Relaxed structures from a DFT study of interstitial H near the interface of SiO2 on Si(110)

They can include metastable forms and reference structures, such as a clean host or a free molecule. Learned potentials proposed many of the starting structures, and made any amorphous part.

A periodic cell (H7O73Si152, net moment 1 μB), relaxed in r2SCAN:
232
Lattice="10.8886 0 0 0 11.5491 0 -0.1241 0.8352 31.0585" pbc="T T T"
Si 1.509 4.082 0.53
Si 1.464 0.282 0.606
Si 7.914 2.162 0.624
Si 2.854 6.025 0.679
Si 7.939 6.058 0.72
Si 1.412 7.867 0.688
Si 2.699 9.84 0.706
Si 6.642 0.189 0.793
Si 2.873 2.167 0.754
Si 8.075 9.888 0.811
Si 6.644 4.115 0.876
Si 6.672 8.021 0.888
Si 9.489 2.181 2.427
Si 0.024 4.089 2.436
Si -0.003 0.276 2.495
Si 9.518 6.014 2.486
Si 10.872 7.936 2.569
Si 9.531 9.887 2.629
Si 5.348 0.219 2.73
Si 4.042 6.019 2.701
Si 3.975 9.864 2.689
Si 4.023 2.163 2.775
Si 5.353 4.087 2.791
Si 5.356 7.968 2.79
Si 8.167 2.174 4.444
Si 1.28 0.261 4.507
Si 1.282 4.101 4.473
Si 8.165 6.018 4.474
Si 1.292 7.946 4.54
Si 6.803 0.251 4.562
Si 2.626 2.176 4.619
Si 6.816 4.097 4.592
Si 2.635 6.021 4.567
Si 6.815 7.952 4.604
Si 2.624 9.88 4.584
Si 8.164 9.879 4.559
Si 9.488 2.185 6.413
Si 10.843 4.108 6.424
Si 9.49 6.036 6.431
Si 5.42 0.264 6.475
Si 10.844 0.26 6.456
Si 4.052 2.193 6.492
Si 5.425 4.11 6.492
Si 4.053 6.035 6.46
Si 5.418 7.958 6.499
Si 10.846 7.954 6.477
Si 4.05 9.891 6.47
Si 9.496 9.886 6.491
Si 1.337 4.122 8.347
Si 1.343 0.273 8.372
Si 6.775 0.273 8.397
Si 2.696 2.197 8.406
Si 8.131 2.195 8.352
Si 6.778 4.122 8.405
Si 2.699 6.042 8.386
Si 8.128 6.047 8.363
Si 1.347 7.971 8.387
Si 6.773 7.974 8.421
Si 2.703 9.895 8.405
Si 8.129 9.895 8.405
Si -0.017 0.277 10.3
Si 5.421 0.278 10.323
Si 4.06 2.205 10.323
Si 9.509 2.202 10.268
Si -0.025 4.131 10.275
Si 5.42 4.128 10.326
Si 4.064 6.056 10.308
Si 9.508 6.061 10.275
Si -0.011 7.978 10.316
Si 5.423 7.979 10.35
Si 4.063 9.904 10.335
Si 9.517 9.902 10.306
Si 2.689 2.21 12.233
Si 8.151 2.206 12.197
Si 1.339 4.145 12.2
Si 6.798 4.139 12.231
Si 2.705 6.064 12.226
Si 8.153 6.066 12.204
Si 8.166 9.907 12.232
Si 1.34 11.83 12.232
Si 6.799 11.825 12.229
Si 1.346 7.99 12.252
Si 6.795 7.998 12.269
Si 2.706 9.911 12.268
Si 4.084 2.201 14.125
Si 9.532 2.208 14.102
Si -0.014 4.14 14.125
Si 5.425 4.131 14.147
Si 4.097 6.086 14.128
Si 9.514 6.077 14.12
Si -0.009 7.993 14.19
Si 5.429 8.013 14.205
Si 4.052 9.924 14.22
Si 9.511 9.91 14.167
Si -0.009 11.832 14.166
Si 5.434 11.839 14.15
Si 8.221 2.216 16.039
Si 1.473 4.124 15.956
Si 2.731 6.083 16.028
Si 8.09 6.071 15.991
Si 2.785 2.181 16.069
Si 6.8 4.114 16.051
Si 8.092 9.924 16.054
Si 1.337 11.866 16.109
Si 6.792 11.87 16.07
Si 1.32 7.987 16.152
Si 6.721 8.007 16.186
Si 2.688 9.916 16.178
Si 9.517 5.956 17.812
Si 9.644 2.348 17.94
Si 0.187 4.207 17.855
Si 4.132 2.197 18.016
Si 5.469 4.124 18
Si 4.044 5.996 17.964
Si 10.701 7.979 18.004
Si 9.431 9.975 17.954
Si -0.039 11.838 18.043
Si 5.464 11.806 18.018
Si 5.302 7.948 18.148
Si 3.997 9.98 18.17
O 8.618 5.537 19.148
H 3.231 2.217 19.209
O 8.624 2.783 19.177
O 1.008 4.35 19.302
O 3.12 5.949 19.332
O 6.383 4.153 19.388
O 8.546 10.088 19.358
O 0.859 11.619 19.418
O 6.43 11.708 19.362
O 6.124 7.667 19.585
O 3.121 10.267 19.565
Si 7.965 4.165 19.711
Si 1.918 5.34 20.208
Si 0.287 7.922 20.288
Si 7.444 10.837 20.258
Si 1.758 10.659 20.359
O 1.058 6.576 20.802
O 1.031 9.281 20.802
H 9.85 7.917 20.944
Si 6.13 8.174 21.106
O 6.689 9.691 21.129
O 8.246 4.174 21.287
O 8.11 11.864 21.324
O 2.508 4.51 21.461
O 4.645 8.202 21.775
O 1.942 11.455 21.757
O 6.989 7.192 22.107
O 3.117 2.097 22.396
O 4.966 3.979 22.377
Si 3.367 3.693 22.522
Si 8.718 4.594 22.742
Si 7.718 0.822 22.801
O 6.634 2.009 22.797
O 9.188 6.151 22.89
Si 2.1 0.976 22.95
O 9.966 3.707 23.231
Si 8.091 7.27 23.298
O 0.727 1.687 23.45
Si 6.09 3.399 23.401
Si 4.46 8.319 23.375
O 8.428 8.856 23.475
O 9.054 1.253 23.583
O 7.031 11.17 23.613
O 7.376 4.361 23.65
O 3.22 9.263 23.746
H 0.39 9.642 23.853
Si 10.222 2.288 23.964
O 4.16 6.844 23.997
O 5.828 8.911 24.033
O 2.942 4.064 24.056
Si 7.227 9.706 24.205
O 2.677 11.743 24.254
O 0.796 9.869 24.693
Si 2.377 10.223 24.74
O 5.334 3.226 24.838
O 7.807 6.867 24.899
Si 3.89 3.773 25.346
Si 3.645 6.668 25.525
O 10.124 2.557 25.572
O 2.038 6.912 25.608
O 7.586 9.875 25.778
O 10.309 7.152 25.916
Si 8.866 6.457 26.032
O 4.04 5.208 26.102
O 9.037 4.887 26.202
O 3.212 2.664 26.291
O 2.817 9.986 26.285
O 4.374 7.833 26.37
H 6.759 12.243 26.355
Si 0.853 6.982 26.685
Si 9.45 3.406 26.764
Si 6.76 10.851 26.796
O 5.265 10.299 26.903
Si 4.049 9.269 27.049
O 8.099 2.768 27.392
O 8.285 7.161 27.532
O 1.34 1.247 27.576
O 0.864 5.662 27.588
Si 2.62 2.227 27.72
O 1.04 8.203 27.711
H 8.785 8.013 27.791
O 10.446 3.538 28.028
O 7.441 10.702 28.26
O 9.82 11.903 28.313
O 9.648 9.269 28.434
O 2.15 3.565 28.506
O 7.359 4.981 28.511
O 3.737 1.444 28.593
Si 0.784 4.42 28.606
O 3.856 8.912 28.616
Si 7.403 3.368 28.734
Si 0.497 12.056 28.74
O 5.876 2.885 28.823
O 5.896 7.168 28.818
Si 7.358 6.521 28.871
Si 0.36 9.087 28.857
O 1.055 10.538 28.884
Si 8.906 10.69 28.885
Si 4.734 8.006 29.638
Si 4.786 2.04 29.674
O 8.259 3.005 30.061
O 0.552 4.884 30.129
O 8.268 6.926 30.127
O 0.604 1.254 30.165
O 0.425 8.457 30.328
O 3.749 6.989 30.411
O 5.56 0.878 30.483
O 8.88 10.729 30.482
O 5.528 8.977 30.637
H 3.507 10.68 30.61
O 3.98 2.994 30.691
H 5.629 5.034 30.739

A periodic cell (H7O73Si152, charge +1), relaxed in r2SCAN:
232
Lattice="10.8886 0 0 0 11.5491 0 -0.1241 0.8352 31.0585" pbc="T T T"
Si 1.521 4.116 0.533
Si 1.495 0.331 0.613
Si 7.927 2.193 0.624
Si 7.965 6.104 0.609
Si 2.86 6.067 0.677
Si 1.43 7.917 0.669
Si 2.722 9.885 0.701
Si 6.634 0.238 0.826
Si 2.899 2.217 0.766
Si 6.669 4.162 0.835
Si 6.688 8.053 0.849
Si 8.063 9.946 0.823
Si 9.503 2.219 2.428
Si 0.029 4.134 2.431
Si 9.518 6.056 2.432
Si 0.011 0.316 2.491
Si -0.008 7.973 2.548
Si 9.544 9.925 2.625
Si 4.064 6.058 2.693
Si 3.993 9.899 2.687
Si 5.345 0.267 2.753
Si 4.049 2.223 2.783
Si 5.395 4.139 2.771
Si 5.38 8.007 2.765
Si 8.181 2.209 4.444
Si 8.185 6.055 4.446
Si 1.294 0.295 4.504
Si 1.285 4.14 4.472
Si 1.296 7.978 4.529
Si 6.814 0.284 4.57
Si 2.636 2.22 4.616
Si 6.832 4.135 4.587
Si 2.65 6.057 4.556
Si 6.826 7.982 4.591
Si 2.636 9.91 4.575
Si 8.177 9.913 4.556
Si 9.496 2.206 6.414
Si 10.846 4.135 6.423
Si 9.493 6.06 6.421
Si 5.422 0.286 6.477
Si 10.852 0.285 6.452
Si 4.056 2.213 6.492
Si 5.431 4.133 6.484
Si 4.056 6.052 6.457
Si 5.423 7.979 6.486
Si 10.851 7.978 6.47
Si 4.054 9.907 6.467
Si 9.503 9.908 6.491
Si 1.342 0.28 8.375
Si 6.77 0.28 8.404
Si 2.698 2.208 8.408
Si 8.132 2.204 8.351
Si 1.333 4.13 8.354
Si 6.775 4.13 8.408
Si 2.701 6.052 8.384
Si 8.13 6.058 8.357
Si 1.342 7.976 8.389
Si 6.768 7.979 8.417
Si 2.703 9.903 8.403
Si 8.129 9.903 8.402
Si 4.052 2.202 10.332
Si 9.5 2.198 10.274
Si -0.032 4.129 10.28
Si 5.414 4.127 10.33
Si 4.055 6.052 10.314
Si 9.499 6.056 10.28
Si -0.02 7.976 10.319
Si 5.416 7.977 10.347
Si 4.054 9.899 10.341
Si 9.506 9.897 10.314
Si -0.025 11.823 10.301
Si 5.412 11.825 10.33
Si 2.678 2.197 12.242
Si 8.137 2.193 12.2
Si 1.326 4.13 12.212
Si 6.783 4.124 12.243
Si 2.693 6.051 12.231
Si 8.142 6.052 12.212
Si 8.154 9.895 12.242
Si 1.327 11.815 12.239
Si 6.784 11.81 12.243
Si 1.331 7.976 12.263
Si 6.782 7.982 12.273
Si 2.695 9.898 12.273
Si 4.066 2.177 14.14
Si 9.516 2.187 14.102
Si -0.03 4.118 14.137
Si 4.078 6.063 14.137
Si 9.496 6.053 14.135
Si 5.408 4.108 14.16
Si -0.027 7.971 14.201
Si 5.413 7.989 14.205
Si 4.036 9.899 14.227
Si 9.495 9.888 14.181
Si -0.026 11.811 14.17
Si 5.418 11.817 14.166
Si 8.208 2.192 16.037
Si 1.454 4.097 15.973
Si 8.076 6.042 16.01
Si 2.711 6.057 16.035
Si 2.765 2.154 16.083
Si 6.782 4.086 16.07
Si 8.077 9.9 16.069
Si 1.316 11.837 16.116
Si 6.779 11.847 16.089
Si 1.295 7.958 16.169
Si 6.708 7.981 16.183
Si 2.663 9.889 16.18
Si 9.499 5.923 17.84
Si 9.634 2.315 17.936
Si 0.177 4.181 17.88
Si 4.111 2.172 18.033
Si 5.449 4.098 18.023
Si 4.031 5.979 17.968
Si 10.678 7.953 18.028
Si 9.404 9.947 17.982
Si 5.446 11.784 18.035
Si 5.286 7.933 18.134
Si -0.058 11.805 18.052
Si 3.979 9.959 18.166
O 8.575 2.728 19.143
H 3.206 2.186 19.223
O 8.6 5.489 19.171
O 1.007 4.33 19.321
O 3.094 5.962 19.324
O 6.362 4.123 19.413
O 8.515 10.07 19.385
O 0.848 11.591 19.42
O 6.389 11.671 19.396
O 6.127 7.678 19.563
O 3.11 10.237 19.564
Si 7.948 4.108 19.718
Si 1.916 5.331 20.219
Si 0.282 7.907 20.31
Si 7.411 10.81 20.291
Si 1.755 10.641 20.366
O 1.046 6.558 20.821
O 1.028 9.265 20.822
H 9.843 7.914 20.96
Si 6.116 8.139 21.095
O 6.67 9.664 21.183
O 8.275 4.058 21.284
O 8.065 11.824 21.375
O 2.548 4.516 21.458
O 1.956 11.451 21.75
O 4.627 8.151 21.756
O 6.984 7.154 22.077
O 3.141 2.098 22.364
O 5.004 3.961 22.384
Si 3.4 3.689 22.519
Si 8.761 4.542 22.719
O 9.219 6.107 22.782
Si 7.744 0.816 22.852
Si 2.134 0.978 22.937
O 6.622 1.96 22.89
O 10.022 3.695 23.236
Si 8.125 7.201 23.232
Si 4.418 8.286 23.349
Si 6.115 3.397 23.429
O 8.442 8.813 23.408
O 0.77 1.678 23.466
O 9.101 1.255 23.571
O 7.423 4.335 23.634
O 3.207 9.258 23.724
H 0.443 9.617 23.817
O 7.134 11.159 23.758
Si 10.269 2.282 23.984
O 4.123 6.832 23.998
O 5.804 8.902 23.994
O 2.971 4.053 24.05
Si 7.22 9.624 24.085
O 2.746 11.752 24.229
O 0.802 9.937 24.648
Si 2.391 10.247 24.719
O 7.839 6.845 24.813
O 5.369 3.279 24.871
Si 3.906 3.798 25.357
Si 3.604 6.686 25.534
O 10.145 2.528 25.587
O 2.007 6.951 25.622
O 7.569 9.717 25.798
O 10.271 7.138 25.914
O 9.05 4.856 26.141
O 4.008 5.234 26.114
Si 8.813 6.437 26.058
H 6.84 12.179 26.149
O 3.252 2.678 26.298
O 4.369 7.863 26.34
H 7.756 8.873 26.273
O 2.833 10.025 26.265
Si 0.804 7.034 26.695
Si 9.466 3.413 26.761
Si 6.734 10.899 26.823
O 5.279 10.3 26.889
Si 4.029 9.278 27.046
O 8.064 7.118 27.343
O 8.12 2.773 27.407
O 1.364 1.306 27.571
O 0.867 5.742 27.639
Si 2.642 2.278 27.73
O 1.017 8.292 27.672
O 10.469 3.578 28.018
O 7.484 10.808 28.22
O 9.85 12.021 28.339
O 2.173 3.628 28.495
O 9.682 9.415 28.472
O 3.744 1.483 28.614
Si 0.794 4.467 28.608
O 7.383 4.985 28.6
O 3.857 8.936 28.609
Si 7.385 6.579 28.739
Si 0.534 12.124 28.747
O 5.906 2.88 28.828
Si 7.433 3.385 28.753
O 5.878 7.171 28.812
Si 0.363 9.17 28.843
O 1.101 10.611 28.894
Si 8.949 10.795 28.903
Si 4.748 8.018 29.625
Si 4.801 2.077 29.689
O 8.27 7.005 30.034
O 8.282 2.97 30.075
O 0.559 4.893 30.146
O 0.656 1.328 30.172
O 0.465 8.514 30.308
O 3.749 7.026 30.414
O 5.555 0.913 30.517
O 8.842 10.876 30.493
O 5.53 9.018 30.615
H 3.535 10.725 30.612
O 3.999 3.044 30.699
H 5.605 5.046 30.742

A periodic cell (H7O73Si152, charge +1), relaxed in r2SCAN:
232
Lattice="10.8886 0 0 0 11.5491 0 -0.1241 0.8352 31.0585" pbc="T T T"
Si 1.521 0.268 0.629
Si 7.916 2.149 0.603
Si 1.492 4.029 0.582
Si 7.873 6.058 0.635
Si 1.555 7.873 0.724
Si 8.074 9.879 0.739
Si 6.641 0.175 0.784
Si 2.913 2.162 0.782
Si 2.846 5.947 0.811
Si 6.623 8.029 0.828
Si 2.787 9.862 0.816
Si 6.631 4.094 0.862
Si 9.477 2.162 2.429
Si 10.878 4.077 2.444
Si 9.486 6.013 2.414
Si -0.004 0.264 2.476
Si 10.846 7.935 2.48
Si 9.508 9.881 2.591
Si 5.406 0.228 2.761
Si 4.063 2.156 2.797
Si 5.409 4.063 2.818
Si 4.109 5.99 2.759
Si 5.388 7.968 2.787
Si 4.045 9.879 2.773
Si 1.276 0.255 4.5
Si 8.198 2.164 4.467
Si 1.278 4.097 4.47
Si 8.192 6.015 4.452
Si 1.286 7.941 4.481
Si 6.833 0.247 4.596
Si 2.629 2.171 4.613
Si 6.854 4.086 4.615
Si 2.64 6.018 4.567
Si 6.839 7.943 4.602
Si 2.623 9.877 4.601
Si 8.186 9.873 4.554
Si 9.508 2.173 6.431
Si 10.855 4.103 6.431
Si 9.503 6.027 6.42
Si 10.86 7.947 6.446
Si 5.417 0.253 6.481
Si 10.856 0.25 6.459
Si 4.051 2.181 6.491
Si 5.427 4.101 6.491
Si 4.051 6.022 6.465
Si 5.419 7.948 6.488
Si 4.048 9.875 6.485
Si 9.511 9.873 6.487
Si 1.347 0.255 8.379
Si 6.771 0.256 8.403
Si 2.701 2.184 8.41
Si 8.131 2.182 8.355
Si 1.339 4.107 8.359
Si 6.774 4.108 8.411
Si 2.705 6.029 8.392
Si 8.131 6.035 8.35
Si 1.346 7.953 8.375
Si 6.768 7.955 8.417
Si 2.705 9.878 8.418
Si 8.129 9.878 8.395
Si 4.056 2.186 10.331
Si 9.501 2.184 10.277
Si -0.032 4.115 10.278
Si 5.417 4.112 10.333
Si 4.06 6.038 10.318
Si 9.499 6.042 10.271
Si -0.02 7.961 10.304
Si 4.058 9.883 10.35
Si 9.507 9.882 10.305
Si -0.026 11.808 10.3
Si 5.415 11.809 10.328
Si 5.419 7.962 10.351
Si 2.677 2.191 12.236
Si 8.141 2.187 12.204
Si 1.327 4.124 12.207
Si 6.788 4.118 12.243
Si 2.693 6.046 12.229
Si 8.145 6.047 12.201
Si 1.332 7.97 12.25
Si 8.157 9.889 12.232
Si 1.327 11.809 12.237
Si 6.788 11.804 12.237
Si 6.786 7.976 12.277
Si 2.695 9.893 12.276
Si 4.067 2.18 14.13
Si 9.516 2.19 14.11
Si -0.028 4.12 14.131
Si 4.082 6.066 14.13
Si 9.501 6.057 14.117
Si 5.408 4.11 14.155
Si -0.022 7.975 14.189
Si 5.415 7.992 14.211
Si 4.037 9.903 14.226
Si 9.498 9.89 14.168
Si -0.025 11.814 14.168
Si 5.417 11.82 14.152
Si 8.2 2.204 16.042
Si 1.459 4.107 15.962
Si 2.716 6.067 16.024
Si 8.071 6.054 15.98
Si 8.075 9.91 16.048
Si 2.769 2.164 16.074
Si 6.776 4.101 16.066
Si 1.319 11.85 16.111
Si 6.776 11.856 16.069
Si 1.307 7.971 16.152
Si 6.708 7.991 16.193
Si 2.672 9.903 16.182
Si 9.503 5.95 17.796
Si 9.624 2.343 17.944
Si 0.171 4.199 17.861
Si 9.413 9.964 17.948
Si 4.115 2.186 18.023
Si 5.444 4.12 18.024
Si 4.025 6.001 17.964
Si 10.683 7.971 17.996
Si -0.063 11.831 18.042
Si 5.456 11.804 18.022
Si 5.288 7.947 18.161
Si 3.988 9.979 18.174
O 8.574 5.544 19.108
H 3.204 2.188 19.208
O 8.596 2.786 19.166
O 0.996 4.347 19.302
O 3.062 6.001 19.3
O 8.519 10.067 19.341
O 6.363 4.148 19.406
O 0.847 11.619 19.406
O 6.438 11.725 19.351
O 6.084 7.676 19.608
O 3.11 10.273 19.56
Si 7.951 4.174 19.709
Si 1.89 5.364 20.198
Si 0.252 7.932 20.285
Si 7.443 10.844 20.253
Si 1.743 10.661 20.353
O 1.003 6.576 20.797
O 1.018 9.28 20.78
H 9.809 7.949 20.924
Si 6.1 8.206 21.124
O 6.663 9.721 21.124
O 8.292 4.21 21.266
O 8.143 11.854 21.307
O 2.529 4.568 21.442
O 1.922 11.457 21.748
O 4.616 8.265 21.794
O 6.951 7.239 22.134
O 3.112 2.127 22.26
O 4.99 4 22.329
Si 3.392 3.708 22.464
O 6.674 2.042 22.713
Si 8.747 4.649 22.726
Si 7.749 0.847 22.775
Si 2.115 1.028 22.89
O 9.184 6.216 22.854
O 9.998 3.762 23.214
Si 6.127 3.42 23.341
Si 8.074 7.31 23.312
O 0.755 1.729 23.429
Si 4.419 8.372 23.391
O 9.085 1.296 23.545
O 8.371 8.907 23.511
O 7.397 4.391 23.61
O 7.038 11.226 23.614
O 3.156 9.293 23.766
Si 10.246 2.337 23.943
O 2.972 4.018 24.011
O 4.112 6.89 23.991
O 5.75 9.002 24.096
H 0.373 9.806 24.205
Si 7.18 9.768 24.24
O 2.777 11.844 24.186
O 5.381 3.215 24.778
Si 2.483 10.366 24.766
O 7.772 6.878 24.869
O 0.908 10.063 24.959
Si 3.939 3.744 25.29
Si 3.529 6.6 25.471
O 1.911 6.727 25.519
O 10.146 2.595 25.55
O 7.5 9.96 25.818
O 4.045 5.182 26.04
O 10.222 7.202 26.011
Si 8.752 6.498 26.099
O 9.016 4.912 26.15
O 3.304 2.645 26.269
O 3.162 10.223 26.256
O 4.161 7.748 26.428
H 6.125 12.043 26.424
Si 9.47 3.466 26.731
Si 0.804 7.037 26.66
Si 6.672 10.79 26.946
Si 4.07 9.194 27.075
O 8.159 2.776 27.403
O 8.027 7.084 27.446
O 1.262 8.389 27.428
O 1.365 1.359 27.535
O 5.469 9.818 27.465
Si 2.652 2.315 27.693
O 0.859 5.903 27.796
O 10.491 3.659 27.971
H 9.007 8.51 28.079
O 7.569 11.035 28.254
O 10.068 11.749 28.327
O 2.195 3.698 28.413
O 9.576 9.224 28.393
O 3.699 1.486 28.619
Si 0.808 4.515 28.608
O 7.227 4.928 28.598
Si 7.424 3.334 28.739
O 3.471 8.8 28.676
Si 0.707 12.022 28.71
O 5.928 2.758 28.838
Si 7.246 6.511 28.752
O 5.715 7.109 28.799
Si 1.676 9.063 28.804
O 1.568 10.643 28.785
Si 9.01 10.655 28.86
Si 4.777 2.029 29.692
Si 4.626 7.896 29.693
O 8.302 2.985 30.066
O 8.115 6.95 30.05
O 1.064 8.456 30.14
O 0.753 1.192 30.158
O 0.577 4.826 30.177
O 3.65 6.901 30.466
O 8.936 10.727 30.474
O 5.468 0.848 30.551
O 5.393 8.951 30.614
O 3.989 3.03 30.691
H 3.581 10.679 30.711
H 5.548 4.996 30.785

A periodic cell (H7O73Si152, charge +1), relaxed in r2SCAN:
232
Lattice="10.8886 0 0 0 11.5491 0 -0.1241 0.8352 31.0585" pbc="T T T"
Si 1.522 4.108 0.513
Si 1.485 0.314 0.608
Si 7.934 2.183 0.614
Si 2.895 2.2 0.746
Si 2.878 6.047 0.668
Si 7.959 6.095 0.661
Si 1.441 7.895 0.69
Si 2.721 9.873 0.7
Si 6.652 0.221 0.8
Si 6.669 4.146 0.84
Si 8.077 9.917 0.819
Si 6.679 8.043 0.866
Si 9.506 2.212 2.422
Si 0.037 4.123 2.422
Si 0.014 0.309 2.491
Si 9.523 6.043 2.456
Si -0.005 7.96 2.558
Si 9.552 9.916 2.623
Si 5.358 0.253 2.732
Si 4.066 6.046 2.693
Si 3.994 9.892 2.686
Si 4.046 2.204 2.768
Si 5.391 4.122 2.77
Si 5.374 7.999 2.776
Si 8.184 2.202 4.44
Si 1.295 0.289 4.505
Si 1.291 4.129 4.466
Si 8.184 6.045 4.458
Si 1.304 7.971 4.533
Si 6.816 0.277 4.56
Si 2.643 2.209 4.609
Si 6.83 4.124 4.586
Si 2.654 6.047 4.555
Si 6.828 7.976 4.595
Si 2.639 9.907 4.575
Si 8.179 9.906 4.552
Si 9.498 2.201 6.412
Si 10.851 4.129 6.418
Si 9.498 6.053 6.425
Si 5.426 0.282 6.469
Si 10.854 0.281 6.451
Si 4.059 2.207 6.488
Si 5.433 4.127 6.484
Si 4.06 6.047 6.456
Si 5.425 7.975 6.489
Si 10.854 7.974 6.469
Si 4.058 9.904 6.466
Si 9.506 9.903 6.487
Si 8.135 2.203 8.349
Si 1.337 4.128 8.349
Si 1.344 0.278 8.374
Si 6.774 0.279 8.397
Si 2.701 2.205 8.403
Si 6.778 4.128 8.406
Si 2.705 6.05 8.382
Si 8.133 6.056 8.357
Si 1.347 7.975 8.386
Si 6.771 7.977 8.418
Si 2.707 9.902 8.401
Si 8.132 9.901 8.398
Si 5.416 0.277 10.322
Si 4.055 2.203 10.327
Si 9.504 2.2 10.273
Si -0.028 4.131 10.275
Si 5.417 4.128 10.327
Si 4.059 6.053 10.312
Si 9.503 6.058 10.276
Si -0.016 7.977 10.315
Si 5.418 7.979 10.348
Si 4.057 9.901 10.339
Si 9.51 9.899 10.308
Si -0.022 11.825 10.3
Si 2.68 2.201 12.235
Si 8.143 2.198 12.2
Si 1.329 4.135 12.206
Si 6.789 4.129 12.239
Si 2.696 6.056 12.229
Si 8.146 6.058 12.205
Si 8.158 9.9 12.234
Si 1.329 11.819 12.237
Si 6.789 11.815 12.233
Si 1.336 7.981 12.257
Si 6.786 7.987 12.274
Si 2.698 9.904 12.271
Si 4.07 2.186 14.13
Si 9.519 2.195 14.107
Si -0.027 4.126 14.13
Si 4.084 6.071 14.135
Si 9.501 6.063 14.124
Si 5.412 4.116 14.154
Si -0.02 7.98 14.194
Si 5.416 7.998 14.209
Si 4.039 9.908 14.225
Si 9.499 9.895 14.172
Si -0.022 11.819 14.17
Si 5.42 11.825 14.151
Si 8.205 2.202 16.041
Si 1.46 4.109 15.961
Si 2.719 6.069 16.033
Si 8.074 6.057 15.991
Si 2.772 2.167 16.074
Si 6.784 4.099 16.062
Si 8.078 9.909 16.055
Si 1.325 11.851 16.113
Si 6.779 11.855 16.07
Si 1.307 7.971 16.159
Si 6.706 7.992 16.192
Si 2.674 9.902 16.183
Si 9.504 5.946 17.811
Si 9.63 2.336 17.943
Si 0.172 4.196 17.86
Si 4.118 2.184 18.022
Si 5.454 4.113 18.017
Si 4.031 5.988 17.974
Si 10.689 7.967 18.01
Si 9.421 9.963 17.955
Si -0.052 11.827 18.047
Si 5.453 11.797 18.019
Si 5.29 7.94 18.161
Si 3.987 9.972 18.178
O 8.592 5.53 19.133
H 3.21 2.196 19.209
O 8.602 2.774 19.166
O 0.994 4.341 19.301
O 3.094 5.95 19.328
O 6.43 11.707 19.35
O 6.369 4.141 19.4
O 8.537 10.081 19.353
O 0.848 11.608 19.416
O 6.115 7.669 19.59
O 3.111 10.267 19.565
Si 7.954 4.158 19.716
Si 1.901 5.332 20.212
Si 0.275 7.918 20.298
Si 7.443 10.842 20.256
Si 1.749 10.656 20.366
O 1.036 6.565 20.804
O 1.027 9.274 20.801
H 9.834 7.923 20.94
Si 6.125 8.183 21.113
O 6.683 9.701 21.124
O 8.269 4.171 21.281
O 8.117 11.875 21.307
O 2.5 4.501 21.455
O 4.636 8.225 21.772
O 1.933 11.459 21.756
O 6.979 7.207 22.116
O 3.122 2.096 22.392
O 4.965 3.989 22.36
Si 3.369 3.692 22.516
Si 8.729 4.616 22.736
Si 7.726 0.844 22.783
O 6.641 2.03 22.769
Si 2.097 0.983 22.95
O 9.191 6.174 22.86
O 9.978 3.732 23.23
Si 8.094 7.282 23.302
O 0.73 1.703 23.447
Si 6.098 3.418 23.38
Si 4.457 8.339 23.374
O 8.425 8.876 23.46
O 9.058 1.277 23.567
O 7.381 4.382 23.63
O 7.034 11.194 23.593
O 3.203 9.265 23.752
H 0.356 9.647 23.911
Si 10.225 2.31 23.959
O 2.949 4.069 24.049
O 4.173 6.859 23.99
O 5.817 8.951 24.031
Si 7.228 9.729 24.186
O 2.67 11.749 24.255
O 0.789 9.882 24.735
Si 2.371 10.232 24.748
O 5.349 3.242 24.821
O 7.808 6.886 24.886
Si 3.909 3.79 25.332
Si 3.653 6.681 25.513
O 10.124 2.572 25.569
O 2.045 6.927 25.589
O 7.59 9.922 25.761
O 10.305 7.16 25.892
O 4.047 5.222 26.092
Si 8.828 6.507 26.082
O 9.043 4.917 26.185
H 6.72 0.732 26.337
O 3.245 2.68 26.288
O 2.826 10.003 26.293
O 4.378 7.843 26.365
Si 0.84 6.989 26.641
Si 9.455 3.45 26.745
Si 6.746 10.886 26.764
O 5.272 10.305 26.926
Si 4.055 9.274 27.046
O 8.116 2.797 27.398
O 8.269 7.173 27.499
O 1.366 1.281 27.57
O 0.889 5.703 27.592
Si 2.649 2.262 27.714
O 1.028 8.231 27.669
O 10.465 3.564 28.011
H 9.142 8.586 28.037
O 7.449 10.761 28.235
O 9.845 11.958 28.306
O 9.673 9.346 28.423
O 2.167 3.595 28.504
O 3.749 1.469 28.602
Si 0.797 4.449 28.588
O 7.395 4.998 28.613
O 3.85 8.912 28.615
Si 7.431 3.392 28.744
Si 0.524 12.113 28.733
O 5.903 2.899 28.829
Si 7.423 6.582 28.79
O 5.922 7.184 28.821
Si 0.457 9.107 28.85
O 1.057 10.581 28.87
Si 8.879 10.822 28.895
Si 4.762 8.012 29.619
Si 4.808 2.065 29.671
O 8.284 2.963 30.064
O 0.567 4.907 30.12
O 8.294 7.014 30.093
O 0.62 1.282 30.169
O 0.452 8.492 30.316
O 3.773 7.006 30.411
O 5.573 0.902 30.493
O 8.887 10.771 30.479
O 5.53 9.008 30.628
H 3.52 10.708 30.599
O 4.003 3.02 30.693
H 5.614 5.045 30.74
